Relaxed structures from a DFT study of these cases:
- a 2-atom Ir cluster on α-cristobalite SiO2(101) with 4.9 Si-H per nm²
- a single Ir adatom on α-cristobalite SiO2(101) with 4.9 Si-H per nm²
- a 3-atom Ir cluster on α-cristobalite SiO2(101) with 4.9 Si-H per nm²

They can include metastable forms and reference structures, such as a clean host or a free molecule. Learned potentials proposed many of the starting structures, and made any amorphous part.

A slab (H16IrO56Si32, net moment 1 μB), relaxed in r2SCAN+rVV10 with the first 40 atoms held:
105
Lattice="12.8567 0 0 -2.0524 12.6918 0 0 0 26.7" pbc="T T F"
H 7.08 2.814 2
H 3.353 5.987 2
H -0.375 9.16 2
H 8.755 12.333 2
H 1.73 0.184 2.474
H 10.859 3.357 2.474
H 7.132 6.53 2.474
H 3.405 9.703 2.474
O 5.86 1.102 3.332
O 2.133 4.275 3.332
O 11.262 7.448 3.332
O 7.535 10.621 3.332
Si 6.589 2.542 3.355
Si 2.862 5.715 3.355
Si -0.866 8.888 3.355
Si 8.264 12.061 3.355
Si 2.254 0.294 3.843
O 9.267 0.518 3.774
Si 11.383 3.467 3.843
O 5.539 3.691 3.774
Si 7.656 6.64 3.843
O 1.812 6.864 3.774
Si 3.929 9.813 3.843
O 10.941 10.037 3.774
O 0 2.816 3.898
O 9.129 5.989 3.898
O 5.402 9.162 3.898
O 1.675 12.335 3.898
Si 5.232 0.017 4.345
O 2.383 1.84 4.29
Si 1.505 3.19 4.345
O 11.512 5.013 4.29
Si 10.634 6.363 4.345
O 7.785 8.186 4.29
Si 6.907 9.536 4.345
O 4.058 11.359 4.29
O 7.806 2.578 4.414
O 4.078 5.75 4.414
O 0.351 8.923 4.414
O 9.48 12.096 4.414
Si 5.371 4.892 4.842
Si 1.65 8.063 4.847
Si 10.778 11.238 4.844
Si 9.105 1.723 4.857
O 10.417 2.663 4.859
O 6.679 5.844 4.869
O 2.954 9.019 4.867
O -0.772 12.189 4.868
O 5.274 0.631 5.841
O 1.541 3.784 5.849
O 10.665 7.041 5.821
O 6.944 10.152 5.841
O 5.106 4.31 6.321
O 1.469 7.445 6.327
O 10.571 10.628 6.324
O 8.92 1.174 6.365
O 9.665 4.976 7.018
Si 4.831 0.241 7.342
Si 10.243 6.462 7.269
O 5.789 8.289 7.278
Si 6.489 9.744 7.332
O 2.119 11.458 7.311
O 0.55 1.873 7.37
Si 1.143 3.378 7.36
O 7.357 3.719 7.521
Si 5.885 4.328 7.734
O 11.071 0.718 7.814
O 3.62 6.88 7.806
Si 2.127 7.502 7.803
O -0.106 10.103 7.756
Si -1.622 10.647 7.795
O 3.746 1.304 7.884
Si 9.561 1.289 7.852
O 0.025 4.401 7.911
O 9.075 7.417 7.946
O 5.453 10.827 7.912
Si 8.781 4.198 8.199
O 6.096 0.293 8.342
O 2.424 3.503 8.337
O 6.01 5.863 8.29
O 11.492 6.569 8.281
Si 5.119 7.227 8.304
O 2.223 9.03 8.325
O 7.777 9.698 8.312
Si 1.385 10.415 8.311
Si 12.574 0.903 8.373
O 9.581 2.792 8.444
O -1.623 12.137 8.412
O 10.379 9.639 8.734
O 8.697 0.337 8.831
O 5.032 3.463 8.794
O 1.216 6.627 8.803
Si 9.01 8.802 8.83
Si 3.665 2.601 8.858
Si -0.117 5.711 8.855
Si 5.309 12.128 8.875
H 12.584 1.461 9.733
Ir 8.388 5.816 9.665
H 5.134 7.77 9.671
H 1.341 10.966 9.674
H 3.443 2.192 10.248
H -0.362 5.332 10.248
H 8.773 8.389 10.231
H 5.076 11.703 10.258
H 7.967 4.77 10.734

A slab (H16IrO56Si32, net moment 1 μB), relaxed in r2SCAN+rVV10 with the first 40 atoms held:
105
Lattice="12.8567 0 0 -2.0524 12.6918 0 0 0 26.7" pbc="T T F"
H 7.08 2.814 2
H 3.353 5.987 2
H -0.375 9.16 2
H 8.755 12.333 2
H 1.73 0.184 2.474
H 10.859 3.357 2.474
H 7.132 6.53 2.474
H 3.405 9.703 2.474
O 5.86 1.102 3.332
O 2.133 4.275 3.332
O 11.262 7.448 3.332
O 7.535 10.621 3.332
Si 6.589 2.542 3.355
Si 2.862 5.715 3.355
Si -0.866 8.888 3.355
Si 8.264 12.061 3.355
Si 2.254 0.294 3.843
O 9.267 0.518 3.774
Si 11.383 3.467 3.843
O 5.539 3.691 3.774
Si 7.656 6.64 3.843
O 1.812 6.864 3.774
Si 3.929 9.813 3.843
O 10.941 10.037 3.774
O 0 2.816 3.898
O 9.129 5.989 3.898
O 5.402 9.162 3.898
O 1.675 12.335 3.898
Si 5.232 0.017 4.345
O 2.383 1.84 4.29
Si 1.505 3.19 4.345
O 11.512 5.013 4.29
Si 10.634 6.363 4.345
O 7.785 8.186 4.29
Si 6.907 9.536 4.345
O 4.058 11.359 4.29
O 7.806 2.578 4.414
O 4.078 5.75 4.414
O 0.351 8.923 4.414
O 9.48 12.096 4.414
Si 9.105 1.719 4.849
Si 5.375 4.893 4.843
Si 1.647 8.064 4.847
O 10.405 2.679 4.864
O 6.679 5.847 4.866
O 2.954 9.015 4.87
Si 10.779 11.244 4.855
O -0.764 12.182 4.862
O 5.24 0.618 5.849
O 1.633 3.837 5.817
O 6.921 10.141 5.846
O 10.656 6.952 5.858
O 8.902 1.133 6.336
O 5.151 4.298 6.323
O 1.41 7.472 6.332
O 10.56 10.72 6.365
O 0.194 1.997 6.972
Si 0.9 3.432 7.189
Si 4.665 0.343 7.331
O 9.123 5.344 7.281
Si 10.015 6.692 7.317
O 5.501 8.49 7.321
Si 6.312 9.894 7.32
O 1.895 11.584 7.365
O -0.166 4.62 7.493
O 3.604 1.504 7.721
O 9.104 7.948 7.737
O 5.311 11.1 7.707
Si 9.473 1.339 7.838
Si 5.664 4.474 7.841
Si 1.94 7.582 7.852
Si -1.756 10.936 7.879
O 10.946 0.714 7.981
O 7.108 3.778 8.023
O 3.422 6.959 7.974
O -0.303 10.235 8
O 9.56 2.911 8.216
O 5.832 6.032 8.247
Si 12.472 1.201 8.32
O -1.606 12.476 8.331
O 5.857 0.416 8.421
O 1.985 3.444 8.418
Si 8.629 4.224 8.352
O 11.181 6.533 8.446
Si 4.94 7.379 8.361
O 2.015 9.115 8.35
O 7.487 9.877 8.428
Si 1.229 10.534 8.412
Si -0.318 5.7 8.681
O 8.467 0.574 8.844
Si 3.381 2.678 8.818
O 4.592 3.75 8.807
O 0.942 6.702 8.79
Si 8.856 9.115 8.84
Si 5.14 12.274 8.82
O 10.084 10.161 8.868
H 8.745 4.764 9.715
H 5.014 7.9 9.733
H 1.335 11.069 9.777
Ir -0.072 2.694 9.958
H -0.42 4.897 9.962
H 3.249 2.147 10.176
H 8.706 8.54 10.181
H 4.976 11.705 10.162
H 0.406 1.4 10.652

A slab (H16IrO56Si32, net moment 1 μB), relaxed in r2SCAN+rVV10 with the first 40 atoms held:
105
Lattice="12.8567 0 0 -2.0524 12.6918 0 0 0 26.7" pbc="T T F"
H 7.08 2.814 2
H 3.353 5.987 2
H -0.375 9.16 2
H 8.755 12.333 2
H 1.73 0.184 2.474
H 10.859 3.357 2.474
H 7.132 6.53 2.474
H 3.405 9.703 2.474
O 5.86 1.102 3.332
O 2.133 4.275 3.332
O 11.262 7.448 3.332
O 7.535 10.621 3.332
Si 6.589 2.542 3.355
Si 2.862 5.715 3.355
Si -0.866 8.888 3.355
Si 8.264 12.061 3.355
Si 2.254 0.294 3.843
O 9.267 0.518 3.774
Si 11.383 3.467 3.843
O 5.539 3.691 3.774
Si 7.656 6.64 3.843
O 1.812 6.864 3.774
Si 3.929 9.813 3.843
O 10.941 10.037 3.774
O 0 2.816 3.898
O 9.129 5.989 3.898
O 5.402 9.162 3.898
O 1.675 12.335 3.898
Si 5.232 0.017 4.345
O 2.383 1.84 4.29
Si 1.505 3.19 4.345
O 11.512 5.013 4.29
Si 10.634 6.363 4.345
O 7.785 8.186 4.29
Si 6.907 9.536 4.345
O 4.058 11.359 4.29
O 7.806 2.578 4.414
O 4.078 5.75 4.414
O 0.351 8.923 4.414
O 9.48 12.096 4.414
Si 9.104 1.718 4.846
Si 1.642 8.068 4.837
Si 10.78 11.236 4.847
O 10.41 2.671 4.868
Si 5.377 4.895 4.858
O 6.687 5.84 4.86
O 2.953 9.015 4.87
O -0.773 12.193 4.867
O 5.265 0.625 5.844
O 1.548 3.811 5.838
O 10.675 6.97 5.844
O 6.947 10.192 5.826
O 8.902 1.109 6.327
O 1.34 7.513 6.321
O 10.621 10.613 6.33
O 5.196 4.338 6.362
O 5.941 8.184 7.129
Si 4.83 0.221 7.342
O 0.45 1.931 7.291
Si 1.105 3.406 7.336
Si 6.516 9.682 7.299
O 2.117 11.432 7.308
O 9.673 5.078 7.369
Si 10.278 6.576 7.358
O 3.623 6.875 7.391
Si 2.162 7.468 7.704
O 11.083 0.588 7.76
Si 9.569 1.147 7.798
O 7.346 3.914 7.828
O -0.079 10.056 7.82
Si -1.578 10.678 7.805
O 3.753 1.277 7.905
O 0.011 4.458 7.885
Si 5.824 4.451 7.855
O 9.17 7.608 7.912
O 5.365 10.674 7.905
Si 4.993 7.35 8.198
O 6.111 0.23 8.326
Si 12.576 0.897 8.303
O 2.37 3.456 8.337
O 11.573 6.684 8.323
O 2.301 8.995 8.332
O 7.777 9.784 8.3
Si 1.42 10.385 8.322
O -1.486 12.208 8.319
O 9.585 2.65 8.384
Si 8.855 4.096 8.372
O 5.797 5.95 8.458
O 8.709 0.175 8.762
O 4.972 3.47 8.818
Si -0.059 5.763 8.847
O 1.332 6.594 8.773
O 10.368 9.812 8.811
Si 5.293 12.011 8.842
Si 3.628 2.583 8.866
Si 9.02 8.914 8.862
H 12.546 1.455 9.663
H 8.874 4.644 9.736
Ir 4.291 8.82 9.698
H 1.446 10.906 9.699
H -0.281 5.373 10.242
H 5.052 11.609 10.236
H 3.391 2.164 10.251
H 8.783 8.524 10.253
H 5.579 8.64 10.551

A slab (H16IrO56Si32, net moment 1 μB), relaxed in r2SCAN+rVV10 with the first 40 atoms held:
105
Lattice="12.8567 0 0 -2.0524 12.6918 0 0 0 26.7" pbc="T T F"
H 7.08 2.814 2
H 3.353 5.987 2
H -0.375 9.16 2
H 8.755 12.333 2
H 1.73 0.184 2.474
H 10.859 3.357 2.474
H 7.132 6.53 2.474
H 3.405 9.703 2.474
O 5.86 1.102 3.332
O 2.133 4.275 3.332
O 11.262 7.448 3.332
O 7.535 10.621 3.332
Si 6.589 2.542 3.355
Si 2.862 5.715 3.355
Si -0.866 8.888 3.355
Si 8.264 12.061 3.355
Si 2.254 0.294 3.843
O 9.267 0.518 3.774
Si 11.383 3.467 3.843
O 5.539 3.691 3.774
Si 7.656 6.64 3.843
O 1.812 6.864 3.774
Si 3.929 9.813 3.843
O 10.941 10.037 3.774
O 0 2.816 3.898
O 9.129 5.989 3.898
O 5.402 9.162 3.898
O 1.675 12.335 3.898
Si 5.232 0.017 4.345
O 2.383 1.84 4.29
Si 1.505 3.19 4.345
O 11.512 5.013 4.29
Si 10.634 6.363 4.345
O 7.785 8.186 4.29
Si 6.907 9.536 4.345
O 4.058 11.359 4.29
O 7.806 2.578 4.414
O 4.078 5.75 4.414
O 0.351 8.923 4.414
O 9.48 12.096 4.414
Si 9.102 1.72 4.844
Si 5.375 4.893 4.847
Si 10.778 11.24 4.841
O 10.409 2.672 4.868
O 6.686 5.839 4.864
Si 1.653 8.064 4.852
O 2.949 9.029 4.861
O -0.775 12.193 4.866
O 5.239 0.615 5.85
O 1.519 3.803 5.842
O 10.652 6.975 5.843
O 6.997 10.178 5.834
O 8.873 1.129 6.326
O 5.152 4.304 6.329
O 1.487 7.476 6.345
O 10.56 10.646 6.323
O 5.502 8.395 6.986
Si 6.246 9.81 7.212
Si 4.606 0.368 7.314
O 0.125 2.149 7.332
Si 0.917 3.562 7.319
O 9.319 5.263 7.33
Si 10.063 6.698 7.317
O 1.692 11.689 7.306
O 5.243 11.018 7.594
O 3.65 1.602 7.711
O -0.098 4.759 7.7
O 9.004 7.866 7.696
Si 9.422 1.266 7.837
Si 5.719 4.518 7.83
Si 11.069 10.826 7.842
Si 2.034 7.683 7.86
O 10.894 0.617 7.953
O 7.174 3.821 7.951
O -0.346 10.127 8.035
O 3.499 7.053 8.062
O 5.886 6.074 8.203
O 2.11 9.256 8.229
O 9.544 2.809 8.3
Si 5.057 7.482 8.31
O -1.614 12.379 8.253
O 5.786 0.289 8.426
Si 12.405 1.037 8.361
O 2.097 3.572 8.423
Si 8.691 4.186 8.372
O 11.241 6.755 8.422
Si 1.181 10.569 8.368
O 7.328 9.732 8.466
O 8.412 0.447 8.798
Si 3.448 2.768 8.825
O 4.708 3.778 8.848
Si -0.272 5.929 8.816
O 0.997 6.926 8.841
Si 8.777 9.021 8.803
O 9.964 10.115 8.79
Si 5.081 12.149 8.75
H 12.466 1.553 9.737
H 8.764 4.726 9.738
H 1.283 11.104 9.734
Ir 5.724 8.746 10.012
H 4.963 11.497 10.07
H 3.291 2.195 10.165
H -0.437 5.357 10.157
H 8.661 8.475 10.163
H 4.661 8.09 10.937

A slab (H16IrO56Si32, net moment 1 μB), relaxed in PBEsol with the first 40 atoms held:
105
Lattice="12.8567 0 0 -2.0524 12.6918 0 0 0 26.7" pbc="T T F"
H 7.08 2.814 2
H 3.353 5.987 2
H -0.375 9.16 2
H 8.755 12.333 2
H 1.73 0.184 2.474
H 10.859 3.357 2.474
H 7.132 6.53 2.474
H 3.405 9.703 2.474
O 5.86 1.102 3.332
O 2.133 4.275 3.332
O 11.262 7.448 3.332
O 7.535 10.621 3.332
Si 6.589 2.542 3.355
Si 2.862 5.715 3.355
Si -0.866 8.888 3.355
Si 8.264 12.061 3.355
Si 2.254 0.294 3.843
O 9.267 0.518 3.774
Si 11.383 3.467 3.843
O 5.539 3.691 3.774
Si 7.656 6.64 3.843
O 1.812 6.864 3.774
Si 3.929 9.813 3.843
O 10.941 10.037 3.774
O 0 2.816 3.898
O 9.129 5.989 3.898
O 5.402 9.162 3.898
O 1.675 12.335 3.898
Si 5.232 0.017 4.345
O 2.383 1.84 4.29
Si 1.505 3.19 4.345
O 11.512 5.013 4.29
Si 10.634 6.363 4.345
O 7.785 8.186 4.29
Si 6.907 9.536 4.345
O 4.058 11.359 4.29
O 7.806 2.578 4.414
O 4.078 5.75 4.414
O 0.351 8.923 4.414
O 9.48 12.096 4.414
Si 9.106 1.716 4.86
O 10.416 2.671 4.884
Si 5.38 4.895 4.872
O 6.696 5.837 4.874
Si 1.645 8.068 4.85
O 2.96 9.016 4.885
Si 10.783 11.235 4.86
O -0.768 12.196 4.883
O 6.961 10.196 5.831
O 5.269 0.627 5.853
O 1.545 3.793 5.855
O 10.664 6.946 5.864
O 1.333 7.537 6.35
O 8.89 1.117 6.353
O 5.189 4.368 6.395
O 10.621 10.621 6.354
O 5.937 8.142 7.066
Si 4.782 0.234 7.344
O 0.373 1.956 7.335
Si 6.493 9.648 7.286
O 2.02 11.464 7.289
Si 1.067 3.421 7.359
O 9.665 5.059 7.435
Si 10.255 6.571 7.387
O 3.599 6.88 7.455
Si 2.146 7.512 7.749
O 11.032 0.571 7.85
O 5.296 10.648 7.837
Si 9.513 1.132 7.852
O 3.725 1.326 7.89
O 7.312 3.941 7.903
O -0.009 4.517 7.873
Si 5.791 4.495 7.907
O 9.131 7.611 7.915
O -0.117 10.045 7.914
Si -1.611 10.693 7.852
Si 4.984 7.4 8.218
O 7.722 9.782 8.331
O 6.036 0.198 8.373
Si 12.533 0.913 8.372
O 2.311 3.469 8.397
O 11.536 6.721 8.377
O 2.314 9.051 8.367
Si 1.391 10.425 8.368
O -1.507 12.228 8.372
O 9.516 2.626 8.479
Si 8.825 4.101 8.454
O 5.773 5.992 8.536
O 8.637 0.132 8.79
O 1.299 6.662 8.835
Si 5.222 11.952 8.844
Si 3.592 2.602 8.899
O 4.924 3.518 8.872
Si -0.08 5.797 8.88
Si 8.976 8.909 8.888
O 10.312 9.836 8.855
Ir 4.384 9.037 9.582
H 12.521 1.472 9.745
H 1.459 10.977 9.743
H 8.862 4.651 9.83
H 4.968 11.45 10.228
H 3.372 2.141 10.286
H -0.294 5.367 10.278
H 8.739 8.502 10.288
H 5.713 8.889 10.384

A slab (H16IrO56Si32, net moment 1 μB), relaxed in rev-vdW-DF2 with the first 40 atoms held:
105
Lattice="12.8567 0 0 -2.0524 12.6918 0 0 0 26.7" pbc="T T F"
H 7.08 2.814 2
H 3.353 5.987 2
H -0.375 9.16 2
H 8.755 12.333 2
H 1.73 0.184 2.474
H 10.859 3.357 2.474
H 7.132 6.53 2.474
H 3.405 9.703 2.474
O 5.86 1.102 3.332
O 2.133 4.275 3.332
O 11.262 7.448 3.332
O 7.535 10.621 3.332
Si 6.589 2.542 3.355
Si 2.862 5.715 3.355
Si -0.866 8.888 3.355
Si 8.264 12.061 3.355
Si 2.254 0.294 3.843
O 9.267 0.518 3.774
Si 11.383 3.467 3.843
O 5.539 3.691 3.774
Si 7.656 6.64 3.843
O 1.812 6.864 3.774
Si 3.929 9.813 3.843
O 10.941 10.037 3.774
O 0 2.816 3.898
O 9.129 5.989 3.898
O 5.402 9.162 3.898
O 1.675 12.335 3.898
Si 5.232 0.017 4.345
O 2.383 1.84 4.29
Si 1.505 3.19 4.345
O 11.512 5.013 4.29
Si 10.634 6.363 4.345
O 7.785 8.186 4.29
Si 6.907 9.536 4.345
O 4.058 11.359 4.29
O 7.806 2.578 4.414
O 4.078 5.75 4.414
O 0.351 8.923 4.414
O 9.48 12.096 4.414
Si 9.105 1.715 4.864
O 10.418 2.671 4.893
Si 5.378 4.891 4.876
O 6.695 5.84 4.886
Si 1.643 8.065 4.856
O 2.961 9.015 4.896
Si 10.781 11.232 4.866
O -0.765 12.193 4.892
O 6.942 10.197 5.839
O 5.267 0.631 5.856
O 1.548 3.816 5.851
O 10.674 6.976 5.855
O 1.329 7.504 6.348
O 8.888 1.101 6.353
O 5.183 4.321 6.385
O 10.605 10.602 6.355
O 5.922 8.172 7.137
O 0.424 1.919 7.293
Si 1.078 3.406 7.349
Si 6.491 9.683 7.315
O 2.091 11.422 7.308
Si 4.803 0.223 7.355
O 9.645 5.066 7.369
Si 10.249 6.577 7.371
O 3.611 6.834 7.441
Si 2.148 7.453 7.746
O 11.072 0.541 7.798
Si 9.56 1.131 7.835
Si -1.592 10.663 7.842
O 3.704 1.278 7.906
O 7.334 3.856 7.865
Si 5.815 4.428 7.889
O -0.037 4.459 7.888
O 9.121 7.609 7.915
O -0.093 10.014 7.857
O 5.318 10.672 7.917
Si 4.991 7.335 8.236
Si 12.57 0.887 8.339
O 7.739 9.799 8.347
O 6.068 0.24 8.377
O 9.608 2.64 8.434
O 2.326 3.465 8.388
Si 8.85 4.085 8.406
O 11.528 6.692 8.374
O 2.308 8.988 8.379
Si 1.408 10.382 8.357
O -1.469 12.199 8.366
O 5.821 5.937 8.499
O 8.684 0.17 8.812
O 1.303 6.588 8.826
Si 3.59 2.572 8.904
O 4.944 3.463 8.868
Si -0.098 5.752 8.886
Si 8.985 8.905 8.9
O 10.343 9.807 8.862
Si 5.256 12.005 8.884
H 12.543 1.465 9.7
H 1.436 10.926 9.733
H 8.871 4.653 9.771
Ir 4.306 8.808 9.752
H 3.356 2.129 10.29
H -0.32 5.337 10.282
H 8.747 8.493 10.293
H 5.019 11.587 10.283
H 5.614 8.63 10.599

A slab (H16Ir2O56Si32), relaxed in r2SCAN+rVV10 with the first 40 atoms held:
106
Lattice="12.8567 0 0 -2.0524 12.6918 0 0 0 26.7" pbc="T T F"
H 7.08 2.814 2
H 3.353 5.987 2
H -0.375 9.16 2
H 8.755 12.333 2
H 1.73 0.184 2.474
H 10.859 3.357 2.474
H 7.132 6.53 2.474
H 3.405 9.703 2.474
O 5.86 1.102 3.332
O 2.133 4.275 3.332
O 11.262 7.448 3.332
O 7.535 10.621 3.332
Si 6.589 2.542 3.355
Si 2.862 5.715 3.355
Si -0.866 8.888 3.355
Si 8.264 12.061 3.355
Si 2.254 0.294 3.843
O 9.267 0.518 3.774
Si 11.383 3.467 3.843
O 5.539 3.691 3.774
Si 7.656 6.64 3.843
O 1.812 6.864 3.774
Si 3.929 9.813 3.843
O 10.941 10.037 3.774
O 0 2.816 3.898
O 9.129 5.989 3.898
O 5.402 9.162 3.898
O 1.675 12.335 3.898
Si 5.232 0.017 4.345
O 2.383 1.84 4.29
Si 1.505 3.19 4.345
O 11.512 5.013 4.29
Si 10.634 6.363 4.345
O 7.785 8.186 4.29
Si 6.907 9.536 4.345
O 4.058 11.359 4.29
O 7.806 2.578 4.414
O 4.078 5.75 4.414
O 0.351 8.923 4.414
O 9.48 12.096 4.414
Si 9.104 1.721 4.844
Si 5.376 4.896 4.847
O 10.409 2.673 4.87
O 6.687 5.84 4.865
Si 1.658 8.066 4.855
O 2.949 9.035 4.861
Si 10.774 11.235 4.856
O -0.776 12.189 4.867
O 1.499 3.795 5.848
O 10.696 6.968 5.835
O 6.969 10.216 5.809
O 5.229 0.616 5.851
O 8.87 1.146 6.332
O 5.146 4.336 6.341
O 10.533 10.65 6.342
O 1.54 7.48 6.356
O 5.515 8.439 7.037
Si 6.244 9.877 7.202
Si 4.573 0.39 7.309
Si 0.893 3.569 7.327
O 9.28 5.321 7.333
Si 10.046 6.75 7.29
O 1.635 11.725 7.311
O 0.119 2.144 7.373
O 9.009 7.966 7.536
O 5.206 11.062 7.576
O 3.636 1.647 7.687
O -0.125 4.772 7.699
Si 9.395 1.303 7.849
Si 5.704 4.548 7.843
Si 2.043 7.72 7.883
Si 11.009 10.792 7.881
O 10.861 0.652 7.999
O 7.156 3.848 7.97
O -0.383 10.126 8.048
O 5.893 6.1 8.243
O 3.523 7.148 8.179
O 2.083 9.298 8.243
O 9.524 2.854 8.299
O -1.68 12.35 8.3
O 5.736 0.307 8.437
Si 12.382 1.034 8.399
O 2.078 3.605 8.428
Si 8.674 4.23 8.367
O 11.208 6.787 8.42
Si 5.105 7.53 8.367
O 7.356 9.87 8.404
Si 1.133 10.6 8.373
Si 5.047 12.184 8.742
O 8.359 0.505 8.802
Si 3.429 2.797 8.816
Si -0.298 5.96 8.799
O 0.985 6.944 8.828
Si 8.716 8.97 8.8
O 4.685 3.815 8.857
O 9.949 10.042 8.853
H 8.742 4.787 9.735
H 1.236 11.138 9.737
H 12.46 1.553 9.772
H 3.278 2.205 10.149
H -0.464 5.399 10.144
Ir 5.858 8.81 10.068
H 4.936 11.516 10.056
Ir 7.979 7.796 10.533
H 4.964 8.046 11.082
H 8.569 8.878 11.451

A slab (H16Ir2O56Si32), relaxed in r2SCAN+rVV10 with the first 40 atoms held:
106
Lattice="12.8567 0 0 -2.0524 12.6918 0 0 0 26.7" pbc="T T F"
H 7.08 2.814 2
H 3.353 5.987 2
H -0.375 9.16 2
H 8.755 12.333 2
H 1.73 0.184 2.474
H 10.859 3.357 2.474
H 7.132 6.53 2.474
H 3.405 9.703 2.474
O 5.86 1.102 3.332
O 2.133 4.275 3.332
O 11.262 7.448 3.332
O 7.535 10.621 3.332
Si 6.589 2.542 3.355
Si 2.862 5.715 3.355
Si -0.866 8.888 3.355
Si 8.264 12.061 3.355
Si 2.254 0.294 3.843
O 9.267 0.518 3.774
Si 11.383 3.467 3.843
O 5.539 3.691 3.774
Si 7.656 6.64 3.843
O 1.812 6.864 3.774
Si 3.929 9.813 3.843
O 10.941 10.037 3.774
O 0 2.816 3.898
O 9.129 5.989 3.898
O 5.402 9.162 3.898
O 1.675 12.335 3.898
Si 5.232 0.017 4.345
O 2.383 1.84 4.29
Si 1.505 3.19 4.345
O 11.512 5.013 4.29
Si 10.634 6.363 4.345
O 7.785 8.186 4.29
Si 6.907 9.536 4.345
O 4.058 11.359 4.29
O 7.806 2.578 4.414
O 4.078 5.75 4.414
O 0.351 8.923 4.414
O 9.48 12.096 4.414
Si 5.377 4.896 4.84
Si 10.779 11.242 4.846
Si 9.11 1.723 4.852
O 10.405 2.683 4.859
O 6.679 5.848 4.865
Si 1.643 8.06 4.858
O 2.952 9.014 4.866
O -0.769 12.188 4.863
O 5.235 0.619 5.848
O 1.648 3.813 5.824
O 10.619 6.988 5.833
O 6.906 10.142 5.847
O 5.171 4.302 6.324
O 1.397 7.481 6.344
O 10.556 10.687 6.342
O 8.952 1.173 6.363
O 0.001 2.17 7.025
Si 0.817 3.56 7.174
Si 4.623 0.364 7.317
O 9.122 5.427 7.343
Si 10.001 6.794 7.308
O 5.432 8.551 7.344
Si 6.269 9.938 7.316
O -0.124 4.842 7.384
O 1.833 11.617 7.36
O 3.567 1.549 7.666
O 9.049 8.044 7.673
O 5.293 11.18 7.664
Si 5.646 4.521 7.847
Si 9.455 1.406 7.887
Si 1.883 7.588 7.885
Si 11.081 10.942 7.851
O 3.376 6.974 8.002
O -0.335 10.242 8.031
O 7.097 3.852 8.088
O 10.916 0.789 8.154
O 5.792 6.082 8.236
O -1.604 12.512 8.192
Si 12.475 1.226 8.332
O 9.55 2.984 8.262
O 1.996 9.141 8.337
O 5.793 0.443 8.431
O 1.886 3.434 8.442
Si 8.623 4.307 8.4
O 11.195 6.751 8.392
Si 4.885 7.421 8.373
O 7.429 9.933 8.441
Si 1.203 10.548 8.414
Si -0.404 5.751 8.733
O 8.395 0.661 8.848
Si 3.337 2.714 8.762
O 4.532 3.796 8.777
Si 8.814 9.175 8.815
Si 5.098 12.322 8.805
O 0.895 6.75 8.852
O 10.027 10.244 8.853
H 4.976 7.928 9.75
H 8.75 4.827 9.775
H 1.324 11.094 9.774
H 3.192 2.148 10.118
Ir 0.432 2.403 10.07
H 8.69 8.569 10.145
H 4.953 11.722 10.135
Ir 11.835 4.288 10.308
H 12.373 1.646 11.072
H -0.206 5.137 11.299

A slab (H16Ir2O56Si32), relaxed in r2SCAN+rVV10 with the first 40 atoms held:
106
Lattice="12.8567 0 0 -2.0524 12.6918 0 0 0 26.7" pbc="T T F"
H 7.08 2.814 2
H 3.353 5.987 2
H -0.375 9.16 2
H 8.755 12.333 2
H 1.73 0.184 2.474
H 10.859 3.357 2.474
H 7.132 6.53 2.474
H 3.405 9.703 2.474
O 5.86 1.102 3.332
O 2.133 4.275 3.332
O 11.262 7.448 3.332
O 7.535 10.621 3.332
Si 6.589 2.542 3.355
Si 2.862 5.715 3.355
Si -0.866 8.888 3.355
Si 8.264 12.061 3.355
Si 2.254 0.294 3.843
O 9.267 0.518 3.774
Si 11.383 3.467 3.843
O 5.539 3.691 3.774
Si 7.656 6.64 3.843
O 1.812 6.864 3.774
Si 3.929 9.813 3.843
O 10.941 10.037 3.774
O 0 2.816 3.898
O 9.129 5.989 3.898
O 5.402 9.162 3.898
O 1.675 12.335 3.898
Si 5.232 0.017 4.345
O 2.383 1.84 4.29
Si 1.505 3.19 4.345
O 11.512 5.013 4.29
Si 10.634 6.363 4.345
O 7.785 8.186 4.29
Si 6.907 9.536 4.345
O 4.058 11.359 4.29
O 7.806 2.578 4.414
O 4.078 5.75 4.414
O 0.351 8.923 4.414
O 9.48 12.096 4.414
Si 9.107 1.725 4.849
Si 5.381 4.896 4.837
O 10.415 2.669 4.862
O 6.674 5.858 4.862
Si 1.661 8.068 4.854
O 2.949 9.038 4.859
Si 10.766 11.227 4.872
O -0.778 12.181 4.867
O 10.795 7.007 5.811
O 6.861 10.255 5.777
O 5.2 0.609 5.855
O 1.465 3.773 5.859
O 5.195 4.307 6.327
O 8.88 1.206 6.356
O 1.612 7.475 6.363
O 10.494 10.646 6.358
O 9.149 5.368 6.988
Si 9.931 6.78 7.146
Si 6.232 10.132 7.243
Si 4.514 0.459 7.311
Si 0.853 3.559 7.34
O 8.957 8.056 7.271
O 5.371 8.745 7.31
O 0.139 2.107 7.45
O 1.565 11.801 7.368
O 3.584 1.748 7.618
O 5.255 11.359 7.589
O -0.196 4.758 7.675
Si 5.722 4.566 7.828
Si 9.362 1.498 7.875
Si 1.992 7.766 7.914
Si 10.895 10.712 7.933
O 10.782 0.777 8.105
O 7.182 3.973 8.1
O 5.852 6.18 8.093
O -0.449 10.144 8.075
O 9.566 3.062 8.218
O 2.004 9.345 8.237
Si 8.732 4.468 8.321
O 7.466 10.137 8.267
O 2.044 3.688 8.433
O 10.998 6.697 8.421
O 3.486 7.253 8.363
Si 5.082 7.583 8.384
Si 1.053 10.65 8.399
O -1.869 12.268 8.395
O 5.649 0.455 8.466
Si 12.33 1.028 8.482
Si 8.52 8.925 8.613
Si -0.41 5.957 8.749
O 8.254 0.836 8.848
Si 3.401 2.868 8.783
O 4.65 3.905 8.832
O 0.846 6.984 8.761
Si 5.015 12.433 8.79
O 9.906 9.815 8.868
H 12.484 1.548 9.849
Ir 7.375 7.358 9.773
H 5.605 8.032 9.816
H 1.157 11.158 9.774
Ir 9.303 5.817 10.009
H 3.278 2.25 10.107
H -0.577 5.426 10.113
H 4.934 11.762 10.092
H 8.302 5.117 10.962
H 7.752 8.199 11.009
